Relaxed structures from a DFT study of the aqueous cleavage of the Si-O bond of Si(OH)3-OSi(OH)3 (a cluster model of SiO2) by acid hydrolysis with H3O⁺; 3 further explicit waters

They can include metastable forms and fragments. Learned potentials proposed many of the starting structures.

The reactants' complex (15 H, 11 O and 2 Si atoms, charge +1, singlet), relaxed in B3LYP-D4 in a continuum of water:
28
pbc="F F F"
O 3.374 0.12 -1.342
Si 1.788 0.403 -1.098
O 1.559 1.526 0.098
O 1.25 0.901 -2.54
O 0.983 -0.892 -0.571
Si 0.324 -2.031 0.376
O -1.291 -1.917 0.342
O 0.819 -3.517 -0.079
O 0.802 -1.854 1.939
O -0.698 1.693 1.428
O -0.368 0.146 3.406
O -1.445 1.168 -2.758
O -2.28 0.534 -0.247
H 3.929 -0.149 -0.595
H 2.002 2.387 0.023
H 0.274 1.02 -2.662
H -1.707 -1.045 0.121
H 0.709 -3.795 -1.001
H 1.731 -1.998 2.176
H 0.187 1.674 0.945
H -2.043 0.787 -1.177
H -1.375 1.273 0.789
H -0.605 1.071 2.257
H -1.197 -0.164 3.806
H -1.812 0.563 -3.425
H -1.717 2.055 -3.048
H 0.041 -0.649 2.987
H -3.232 0.691 -0.15

The products' complex (15 H, 11 O and 2 Si atoms, charge +1, singlet), relaxed in B3LYP-D4 in a continuum of water:
28
pbc="F F F"
O 3.434 -1.655 1.042
Si 2.169 -0.777 0.51
O 2.234 -0.787 -1.135
O 2.261 0.714 1.155
O 0.717 -1.47 0.809
Si -1.361 -0.529 -1.945
O -0.984 -1.951 -1.253
O -2.069 -0.814 -3.384
O -0.051 0.451 -2.01
O -1.71 1.545 1.124
O -2.46 0.36 -1.089
O -0.89 -0.363 2.698
O 0.409 2.372 -0.041
H 3.669 -1.646 1.982
H 3.074 -0.593 -1.579
H 1.642 1.399 0.805
H -0.375 -1.907 -0.474
H -1.691 -1.477 -3.983
H 0.83 0.024 -1.885
H -1.42 0.822 1.778
H 0.157 -1.113 1.544
H -0.857 1.982 0.755
H -3.396 0.105 -1.119
H -2.104 1.076 0.321
H -0.432 -0.048 3.496
H -1.603 -0.941 3.019
H 0.254 1.91 -0.898
H 0.554 3.31 -0.243

An intermediate (15 H, 11 O and 2 Si atoms, charge +1, singlet), relaxed in B3LYP-D4 in a continuum of water:
28
pbc="F F F"
O -0.092 1.812 -1.486
Si -1.154 0.861 -0.703
O -2.247 1.813 0.055
O -1.851 -0.22 -1.741
O -0.491 -0.066 0.426
Si 0.705 -0.787 1.284
O 2.281 -0.351 1.039
O 0.81 -2.149 0.173
O 0.272 -1.68 2.61
O -1.808 1.806 2.805
O 0.246 -1.902 -2.188
O 0.573 0.778 2.511
O 1.674 0.206 -2.918
H 0.578 1.359 -2.051
H -2.435 1.209 3.243
H -2.325 0.105 -2.523
H 2.588 0.447 1.491
H 1.565 -2.746 0.29
H 0.171 -2.629 2.44
H -2.117 1.869 1.874
H 2.578 0.227 -2.561
H -2.658 2.564 -0.4
H 0.523 -2.044 -1.118
H -0.647 -1.467 -2.18
H 0.979 0.661 3.386
H -0.358 1.146 2.67
H 1.771 0.379 -3.87
H 0.869 -1.204 -2.556

An intermediate (15 H, 11 O and 2 Si atoms, charge +1, singlet), relaxed in B3LYP-D4 in a continuum of water:
28
pbc="F F F"
O -0.688 -1.032 2.761
Si -1.605 -0.997 1.427
O -2.347 -2.434 1.257
O -2.712 0.19 1.462
O -0.593 -0.778 0.097
Si 0.426 0.743 -0.446
O -0.494 1.625 0.609
O 1.827 0.076 0.074
O -0.087 0.556 -2
O 1.404 2.199 -1.043
O 0.1 -2.895 -1.09
O 1.781 -1.883 2.018
O 0.273 4.124 -2.285
H 0.235 -1.37 2.645
H -3.017 -2.553 0.566
H -2.326 1.067 1.275
H -0.289 2.565 0.715
H 1.795 -0.676 0.709
H -0.316 -1.647 -0.407
H 0.948 2.97 -1.544
H 2.094 2.558 -0.46
H 0.992 -2.812 -1.466
H -0.476 -3.103 -1.844
H 1.784 -2.809 1.724
H -0.809 -0.071 -2.148
H 2.532 -1.807 2.629
H -0.647 4.241 -1.994
H 0.215 3.954 -3.24
